Relaxed structures from a DFT study of a free-standing (110) film of 7 cation layers cut from tetragonal (P42/nmc) HfO2; indexed on a 3.6 × 3.6 × 5.2 Å cell, bare

They can include metastable forms, forms that only their symmetry keeps from distorting, and reference structures, such as a clean host or a free molecule. Many lattices were held, and may come from another functional. Learned potentials proposed many of the starting structures, and made any amorphous part.

A film (14 Hf and 28 O atoms), relaxed in r2SCAN+rVV10:
42
Lattice="5.0421 0 0 0 5.1571 0 0 0 31.9" pbc="T T F"
O 5.028 1.483 7.002
O 2.267 4.122 7.335
Hf 3.815 0.204 7.917
Hf 1.106 2.724 8.164
O 2.596 1.504 8.688
O 4.582 3.827 9.079
O 4.966 1.184 9.578
O 1.85 3.488 10.088
Hf 3.505 2.342 10.492
Hf 0.684 4.917 10.881
O 2.31 0.921 11.274
O 4.158 3.832 11.829
O 4.636 1.319 12.158
O 1.43 4.226 12.77
Hf 3.106 0.204 13.115
Hf 0.252 2.774 13.53
O 1.923 1.653 13.873
O 3.741 3.879 14.496
O 4.237 1.23 14.77
O 1.008 3.455 15.412
Hf 2.69 2.34 15.741
Hf 4.874 4.918 16.159
O 1.514 0.876 16.488
O 3.326 3.809 17.13
O 3.823 1.301 17.403
O 0.599 4.231 18.027
Hf 2.27 0.195 18.37
Hf 4.457 2.782 18.785
O 1.092 1.648 19.13
O 2.927 3.898 19.742
O 3.405 1.254 20.071
O 0.211 3.499 20.626
Hf 1.838 2.338 21.019
Hf 4.058 4.92 21.408
O 0.671 0.908 21.811
O 2.597 3.762 22.322
O 2.981 1.249 22.82
O 4.966 4.083 23.212
Hf 1.415 0.145 23.735
Hf 3.747 2.784 23.983
O 0.254 1.545 24.562
O 2.534 4.063 24.898

A film (14 Hf and 28 O atoms), relaxed in r2SCAN+rVV10 with its symmetry held:
42
Lattice="5.0421 0 0 0 5.1571 0 0 0 31.2" pbc="T T F"
O 3.782 1.275 6.987
O 1.26 3.882 6.987
Hf 0 2.579 7.887
Hf 2.521 0 7.961
O 1.251 1.333 8.866
O 3.791 3.824 8.866
O 3.739 1.229 9.526
O 1.303 3.928 9.526
Hf 0 0 10.469
Hf 2.521 2.579 10.553
O 1.301 1.119 11.577
O 3.741 4.038 11.577
O 3.745 1.49 11.992
O 1.297 3.667 11.992
Hf 2.521 0 13.033
Hf 0 2.579 13.096
O 1.285 1.513 14.257
O 3.757 3.644 14.257
O 3.764 1 14.405
O 1.278 4.157 14.405
Hf 2.521 2.579 15.544
Hf 0 0 15.656
O 3.799 1.579 16.795
O 1.243 3.578 16.795
O 1.236 1.066 16.943
O 3.806 4.092 16.943
Hf 2.521 0 18.104
Hf 0 2.579 18.167
O 3.818 1.089 19.208
O 1.224 4.069 19.208
O 1.22 1.459 19.623
O 3.822 3.698 19.623
Hf 0 0 20.647
Hf 2.521 2.579 20.731
O 3.824 1.35 21.674
O 1.218 3.807 21.674
O 1.27 1.245 22.334
O 3.772 3.912 22.334
Hf 0 2.579 23.239
Hf 2.521 0 23.313
O 3.781 1.304 24.213
O 1.261 3.854 24.213

A film (14 Hf and 28 O atoms), relaxed in r2SCAN+rVV10:
42
Lattice="5.0421 0 0 0 5.1571 0 0 0 31.6" pbc="T T F"
O 1.238 3.507 6.978
O 3.742 1.049 7.165
Hf 2.431 4.786 7.914
Hf 5.024 2.281 8.063
O 3.941 3.838 8.813
O 1.335 0.986 8.959
O 1.389 3.609 9.516
O 3.99 1.339 9.827
Hf 0.023 4.829 10.455
Hf 2.401 2.249 10.741
O 3.594 3.912 11.603
O 1.079 0.936 11.672
O 1.128 3.495 11.956
O 3.415 1.378 12.389
Hf 2.244 4.983 13.124
Hf 4.733 2.72 13.166
O 0.376 4.554 14.025
O 3.061 3.371 14.224
O 0.537 1.825 14.747
O 2.902 0.666 14.899
Hf 4.749 0.183 15.797
Hf 2.222 2.469 15.821
O 0.829 3.781 16.534
O 3.627 1.595 17.044
O 3.476 4.133 17.172
O 1.097 1.294 17.351
Hf 4.863 2.902 18.16
Hf 2.584 0.325 18.496
O 1.139 4.145 19.091
O 4.113 1.405 19.498
O 3.748 3.969 19.837
O 1.688 1.247 20.19
Hf 0.221 5.067 20.795
Hf 2.99 2.492 21.129
O 1.477 3.769 21.695
O 4.436 1.35 22.047
O 4.146 3.979 22.588
O 2.037 1.578 22.879
Hf 0.637 2.872 23.512
Hf 3.299 0.332 23.71
O 1.826 4.214 24.389
O 4.517 1.603 24.622
